Relaxed structures from a DFT study of an O vacancy near the interface of amorphous HfO2 on amorphous In3GaZn2O8

They can include metastable forms and reference structures, such as a clean host or a free molecule. Learned potentials proposed many of the starting structures, and made any amorphous part.

A reaction's end (Ga10H2Hf40In30O159Zn20), relaxed in r2SCAN:
261
Lattice="11 0 0 0 11 0 0 0 26.6804" pbc="T T T"
O 4.315 5.757 0.332
In 1.7 9.267 0.274
O 5.049 0.021 0.518
O 3.451 8.276 0.73
Ga 0.811 4.1 0.754
O 10.477 5.406 0.913
In 9.598 1.849 0.968
Zn 5.051 1.887 1.096
O 0.378 7.798 1.133
O 6.98 5.308 1.436
Zn 6.876 7.396 1.431
O 7.385 9.675 1.49
O 8.823 7.353 1.583
In 9.582 9.4 1.802
O 0.558 2.628 1.922
O 0.669 10.229 1.905
In 1.854 0.969 1.997
O 1.915 5.069 1.989
In 4.841 9.519 1.967
In 3.633 6.518 2.119
Zn 7.193 0.426 2.316
In 8.859 5.272 2.35
O 3.548 2.17 2.426
Ga 0.707 6.471 2.417
O 9.205 0.417 2.489
O 6.405 2.283 2.526
Zn 5.909 4.127 2.476
O 9.117 3.206 2.77
O 5.36 7.62 2.765
O 3.101 10.422 2.931
Zn 3.005 3.811 3.3
O 2.09 7.359 3.299
O 4.576 5.033 3.473
O 5.753 10.716 3.557
O 10.479 5.933 3.671
In 1.503 9.267 3.704
Zn 4.213 0.866 3.843
O 10.231 9.094 3.891
Zn 7.729 2.452 3.993
In 10.974 3.387 3.995
O 7.86 5.623 4.247
O 0.667 1.274 4.26
In 9.914 0.132 4.522
In 5.743 6.59 4.675
In 9.211 7.381 4.682
O 1.835 3.957 4.792
O 7.257 8.108 4.871
O 7.974 0.697 4.959
In 6.611 9.951 5.34
O 3.463 1.344 5.498
O 9.76 3.65 5.64
O 7.019 3.104 5.702
O 3.806 6.925 5.67
O 1.818 9.335 5.755
Ga 8.055 4.659 5.873
In 1.51 1.134 6.233
In 2.591 5.27 6.23
O 4.715 9.715 6.338
O 6.292 5.529 6.379
O 10.624 0.038 6.517
Ga 3.318 8.483 6.517
O 9.876 7.936 6.561
Ga 4.225 0.415 6.913
Zn 5.471 3.603 6.905
In 7.596 1.432 6.984
Zn 0.295 9.17 6.986
O 7.424 10.356 7.229
O 5.533 1.576 7.418
O 3.8 4.26 7.531
O 8.805 5.307 7.458
O 0.979 5.539 7.458
In 10.563 3.974 7.665
O 2.704 0.285 7.915
O 0.834 2.248 7.922
Ga 9.126 7.046 7.948
O 9.06 2.329 8.089
Zn 6.318 6.077 8.193
O 2.785 8.108 8.241
In 10.294 0.586 8.561
O 6.306 4.094 8.815
O 7.522 7.545 8.755
O 0.456 9.773 8.859
Zn 1.449 6.736 8.96
In 6.996 9.635 9.11
Zn 2.124 1.902 9.347
O 10.404 7.03 9.287
Zn 5.394 1.302 9.424
In 4.283 4.468 9.6
In 2.6 9.768 9.551
O 4.957 10.374 9.624
O 7.259 1.236 9.712
O 9.016 10.035 9.741
In 7.999 3.373 9.756
O 10.046 4.24 9.798
O 5.245 6.454 9.835
O 3.957 2.42 9.871
O 2.599 5.701 10.23
Ga 10.479 8.808 10.264
O 10.43 1.198 10.521
O 1.303 8.085 10.715
O 2.306 0.439 10.767
Ga 9.794 5.912 10.773
In 6.964 7.024 11.056
In 8.519 0.576 11.233
O 1.643 2.958 11.204
O 8.007 5.248 11.15
In 3.773 7.155 11.202
O 6.616 9.059 11.184
O 9.142 7.654 11.337
In 10.596 3.032 11.59
O 3.541 9.135 11.648
Ga 5.136 10.119 11.581
O 8.498 2.689 11.774
Zn 0.746 0.382 11.854
In 3.551 1.955 11.938
O 4.067 4.145 11.902
In 1.999 4.808 12.085
O 10.754 9.712 12.1
O 10.852 5.249 12.184
O 5.417 0.897 12.285
O 5.372 6.641 12.594
In 1.326 8.375 12.794
Zn 8.074 4.237 12.89
O 8.021 10.687 13.009
In 9.103 8.785 13.104
O 10.832 1.515 13.171
O 2.536 6.593 13.217
Ga 4.861 4.916 13.36
O 2.651 1.019 13.606
O 5.263 9.824 13.693
O 6.447 4.044 13.779
O 10.696 7.522 13.892
O 1.236 3.955 13.963
Zn 5.799 7.92 14.031
O 7.685 7.717 14.082
Hf 6.426 0.353 14.172
H 4.205 3.512 14.361
O 9.202 4.633 14.411
Hf 10.986 5.61 14.392
Zn 3.421 10.378 14.362
Zn 9.799 0.764 14.718
Hf 1.209 2.061 14.691
O 2.21 8.833 14.677
H 5.179 1.843 15.135
O 4.515 5.666 15.111
O 0.493 0.004 15.414
O 8.12 0.335 15.399
Hf 3.121 7.08 15.396
Zn 8.289 6.73 15.555
O 10.423 2.479 15.66
Hf 5.759 3.941 15.7
O 4.82 8.214 15.697
O 1.492 5.938 15.863
O 5.865 10.911 16.195
O 2.436 2.36 16.282
O 7.427 2.754 16.285
O 9.988 5.976 16.273
O 3.107 10.74 16.311
Hf 9.189 3.88 16.413
O 6.979 5.429 16.358
Hf 1.34 9.783 16.689
Hf 4.31 1.191 16.967
O 7.61 7.965 17.047
Hf 5.798 9.008 17.225
Hf 7.764 0.924 17.303
O 4.694 3.314 17.283
O 2.487 7.88 17.328
O 10.783 8.318 17.378
O 0.086 4.131 17.606
Hf 0.615 6.442 17.664
O 9.474 10.706 17.669
Hf 1.942 3.33 17.931
O 9.194 2.101 18.246
O 8.575 4.655 18.214
Hf 7.052 6.055 18.312
Hf 9.022 8.831 18.333
O 5.946 1.298 18.388
O 5.28 7.465 18.423
O 4.465 10.003 18.525
O 7.218 10.065 18.535
O 1.271 10.705 18.498
O 3.335 1.929 18.727
O 2.156 5.193 18.729
O 0.849 2.155 19.149
Hf 10.447 0.584 19.251
O 5.894 4.874 19.275
Hf 9.995 3.699 19.437
Hf 3.564 8.199 19.368
Hf 5.222 3.045 19.453
O 10.644 5.899 19.506
O 8.314 7.21 19.483
O 1.452 7.747 19.755
O 9.98 9.504 20.008
Hf 2.471 0.701 20.127
Hf 5.895 10.757 20.067
O 6.793 2.52 20.537
Hf 1.492 5.804 20.644
O 9.78 1.967 20.716
O 8.669 4.539 20.729
O 3.596 6.628 20.65
O 2.692 9.733 20.746
O 4.494 1.069 20.762
O 5.065 9.089 20.915
O 0.602 0.208 21.028
O 0.439 4.021 21.047
O 4.248 3.729 21.138
Hf 9.262 6.377 21.138
Hf 0.671 9.096 21.208
O 7.33 10.714 21.409
O 2.262 1.958 21.74
O 0.068 7.005 21.892
Hf 7.477 3.532 22.038
Hf 0.271 2.176 22.099
O 8.007 7.641 22.099
Hf 4.363 5.528 22.21
O 6.376 5.241 22.384
O 2.231 5.666 22.534
Hf 3.885 9.16 22.599
Hf 4.126 2.185 22.66
Hf 8.187 9.554 22.679
O 1.94 8.587 22.832
O 10.2 9.421 22.812
O 4.16 0.06 23.128
O 8.816 5.371 23.087
O 6.168 2.394 23.272
O 8.894 2.627 23.293
O 4.78 7.394 23.279
O 4.011 4.088 23.625
O 0.575 0.699 23.739
O 0.419 3.28 23.828
Hf 7.229 6.615 23.812
Hf 1.325 6.891 23.834
O 7.246 8.675 24.274
O 8.595 10.94 24.266
O 3.196 1.871 24.572
Hf 9.705 4.228 24.559
Hf 7.506 1.723 24.691
Hf 10.485 10.271 24.709
O 6.11 0.211 24.926
O 10.905 5.931 24.91
O 3.725 9.221 24.866
O 5.734 5.812 25.008
O 2.778 6.324 25.054
Hf 4.102 0.144 25.269
Hf 1.151 1.915 25.281
O 0.56 8.523 25.251
O 8.019 3.533 25.496
O 8.38 6.29 25.494
Hf 3.839 4.327 25.601
Hf 4.46 7.4 25.601
Hf 7.251 9.915 26.093
O 10.822 0.587 26.217
O 10.574 3.138 26.209
O 9.26 9.17 26.23
O 2.145 3.533 26.292
Zn 6.731 4.7 26.314
O 5.27 3.159 26.362
Hf 10.003 7.132 26.365
O 2.362 0.331 26.515
O 7.907 0.983 26.648
O 6.02 8.303 26.567

A reaction's end (Ga10Hf40In30O159Zn20), relaxed in r2SCAN:
259
Lattice="11 0 0 0 11 0 0 0 26.6804" pbc="T T T"
O 4.301 5.749 0.307
In 1.708 9.298 0.311
O 5.058 10.99 0.484
Ga 0.81 4.106 0.742
O 3.471 8.28 0.703
O 10.452 5.39 0.851
In 9.601 1.846 0.975
Zn 5.043 1.868 1.079
O 0.399 7.781 1.114
O 6.958 5.307 1.416
Zn 6.884 7.417 1.418
O 8.835 7.355 1.548
O 7.383 9.67 1.466
In 9.61 9.388 1.826
O 0.518 2.642 1.885
O 0.693 10.218 1.93
O 1.909 5.058 1.996
In 4.827 9.532 2.001
In 3.656 6.497 2.118
In 1.789 0.993 2.19
In 8.849 5.281 2.32
Zn 7.226 0.379 2.4
O 3.529 2.186 2.393
Ga 0.732 6.485 2.423
O 9.223 0.4 2.488
O 6.359 2.234 2.544
Zn 5.93 4.105 2.496
O 9.081 3.21 2.743
O 5.375 7.617 2.74
O 3.119 10.431 2.983
Zn 3.005 3.802 3.349
O 2.127 7.352 3.297
O 4.576 5.021 3.474
O 5.78 10.678 3.588
O 10.504 5.879 3.651
Zn 4.313 0.932 3.789
In 1.558 9.247 3.809
O 10.275 9.068 3.909
Zn 7.736 2.432 3.981
In 10.931 3.476 3.978
O 0.686 1.327 4.214
O 7.867 5.622 4.224
In 9.967 0.123 4.549
In 5.76 6.581 4.669
In 9.237 7.371 4.715
O 1.832 3.851 4.881
O 7.268 8.081 4.915
O 8.012 0.683 4.96
O 3.526 1.431 5.426
In 6.652 9.932 5.392
O 7.027 3.092 5.679
O 9.754 3.682 5.671
O 3.864 6.89 5.754
Ga 8.052 4.664 5.857
O 1.882 9.17 5.87
In 1.551 1.473 6.186
In 2.601 5.256 6.248
O 6.289 5.485 6.369
O 4.744 9.734 6.406
O 10.754 0.142 6.534
O 9.874 8.018 6.589
Ga 3.415 8.436 6.622
Ga 4.242 0.473 6.824
Zn 5.468 3.589 6.851
In 7.631 1.45 6.967
Zn 0.306 9.246 6.983
O 7.487 10.376 7.27
O 5.562 1.576 7.438
O 3.783 4.172 7.527
O 8.776 5.383 7.452
O 0.972 5.587 7.455
In 10.514 4.042 7.695
O 2.722 0.482 7.844
O 0.836 2.376 7.972
Ga 9.113 7.124 7.958
O 9.052 2.348 8.141
Zn 6.444 6.055 8.166
O 2.982 8.123 8.455
In 10.344 0.631 8.575
O 6.357 4.083 8.813
O 7.519 7.597 8.799
O 0.529 9.778 8.902
Zn 1.343 6.659 9.007
In 7.041 9.716 9.16
O 10.36 7.049 9.322
Zn 5.386 1.292 9.412
Zn 2.129 2.097 9.392
In 2.635 10.037 9.386
In 4.362 4.458 9.55
O 4.87 10.376 9.698
O 7.244 1.161 9.771
In 8.004 3.353 9.807
O 10.022 4.28 9.843
O 5.311 6.422 9.798
O 9.086 10.039 9.794
O 4.011 2.462 9.951
O 2.681 5.626 10.192
Ga 10.527 8.8 10.288
In 3.667 7.459 10.507
O 10.449 1.233 10.55
O 1.313 7.877 10.746
O 2.318 0.512 10.78
Ga 9.779 5.929 10.843
In 6.965 7.065 11.062
O 1.669 3.005 11.213
O 6.596 9.102 11.203
In 8.546 0.582 11.277
O 7.987 5.266 11.25
O 9.142 7.67 11.397
In 10.626 3.069 11.628
Ga 5.088 10.106 11.646
O 8.512 2.697 11.821
O 3.494 9.075 11.783
Zn 0.756 0.383 11.856
In 3.563 1.937 11.975
In 2.098 4.849 12.077
O 10.875 9.667 12.103
O 4.071 4.051 12.206
O 10.918 5.259 12.201
O 5.416 0.89 12.344
O 5.41 6.718 12.612
In 1.419 8.293 12.8
Zn 8.097 4.228 12.961
In 9.18 8.839 13.128
O 8.059 10.733 13.076
O 10.851 1.517 13.199
Ga 5.033 5.083 13.331
O 2.273 6.424 13.523
O 2.658 0.959 13.628
O 5.229 9.831 13.729
O 6.451 4.048 13.906
O 1.294 3.867 13.953
O 10.712 7.524 13.959
Zn 5.859 8 13.988
Hf 6.38 0.403 14.221
O 7.741 7.916 14.211
Zn 3.365 10.261 14.288
O 9.343 4.595 14.399
Hf 0.143 5.604 14.383
Zn 9.791 0.781 14.71
Hf 1.247 2.028 14.695
O 2.219 8.706 14.767
O 4.381 5.227 15.128
O 8.097 0.446 15.426
O 5.22 1.965 15.351
Hf 3.112 6.888 15.434
O 0.458 10.932 15.411
Zn 8.505 6.807 15.481
O 4.88 7.905 15.695
O 10.525 2.457 15.753
Hf 5.92 3.908 15.846
O 1.563 5.708 16.028
O 7.226 5.438 16.192
O 5.864 10.688 16.183
O 2.594 2.418 16.251
O 10.083 5.974 16.286
O 3.086 10.621 16.26
O 7.572 2.791 16.374
Hf 9.283 3.918 16.407
Hf 1.295 9.676 16.639
Hf 4.285 1 16.878
O 7.603 7.821 17.092
Hf 5.796 8.873 17.184
Hf 7.803 0.912 17.332
O 2.481 7.774 17.35
O 10.767 8.286 17.402
O 0.018 4.116 17.703
Hf 0.634 6.427 17.727
O 9.452 10.637 17.693
Hf 1.863 3.327 17.876
O 5.61 4.325 18.016
Hf 7.034 5.975 18.141
O 8.524 4.614 18.249
O 5.948 1.296 18.3
O 9.234 2.025 18.314
O 5.295 7.315 18.449
Hf 8.993 8.762 18.38
O 1.306 10.647 18.449
O 4.463 9.906 18.469
O 7.196 9.968 18.523
O 3.465 2.058 18.589
O 2.167 5.109 18.767
O 0.94 2.057 19.105
Hf 10.481 0.524 19.242
Hf 3.554 8.129 19.367
Hf 5.258 2.94 19.507
Hf 9.95 3.651 19.494
O 10.643 5.904 19.529
O 8.236 7.11 19.464
O 1.475 7.705 19.759
Hf 2.51 0.702 20.023
O 9.983 9.441 20.024
Hf 5.891 10.626 20.026
O 6.911 2.759 20.458
O 4.575 1.09 20.651
O 9.854 1.902 20.73
Hf 1.49 5.752 20.671
O 3.612 6.572 20.655
O 2.736 9.732 20.695
O 8.706 4.552 20.767
O 5.084 9.019 20.897
O 0.68 0.172 20.985
O 0.465 3.967 21.011
O 4.365 3.798 21.096
Hf 9.256 6.402 21.14
Hf 0.711 9.078 21.209
O 7.34 10.732 21.334
O 2.333 1.951 21.643
O 0.078 6.993 21.898
Hf 0.343 2.13 22.104
Hf 7.495 3.636 22.126
O 8.036 7.684 22.09
O 6.371 5.333 22.316
Hf 4.35 5.576 22.295
O 2.215 5.647 22.545
Hf 3.903 9.171 22.602
Hf 8.229 9.605 22.642
Hf 4.155 2.183 22.655
O 1.973 8.58 22.803
O 10.242 9.434 22.786
O 4.198 0.078 23.068
O 8.766 5.365 23.092
O 6.19 2.403 23.206
O 8.921 2.645 23.278
O 4.817 7.421 23.265
O 4.014 4.061 23.603
O 0.622 0.688 23.724
O 0.462 3.265 23.795
Hf 7.214 6.689 23.82
Hf 1.312 6.905 23.847
O 7.264 8.747 24.217
O 8.64 10.982 24.208
O 3.225 1.869 24.531
Hf 9.751 4.199 24.545
Hf 7.529 1.723 24.684
Hf 10.503 10.264 24.713
O 3.762 9.225 24.815
O 6.129 0.234 24.895
O 10.888 5.931 24.876
O 5.713 5.794 24.96
O 2.798 6.322 25
O 0.581 8.516 25.236
Hf 4.114 0.142 25.26
Hf 1.182 1.882 25.305
O 8.011 3.567 25.438
O 8.351 6.375 25.475
Hf 3.851 4.311 25.595
Hf 4.457 7.408 25.621
Hf 7.259 9.931 26.09
O 10.833 0.566 26.206
O 10.576 3.108 26.161
O 9.266 9.185 26.198
O 5.277 3.134 26.325
O 2.141 3.543 26.264
Zn 6.732 4.711 26.297
O 2.37 0.318 26.437
Hf 9.999 7.14 26.356
O 6.073 8.266 26.483
O 7.935 0.994 26.599
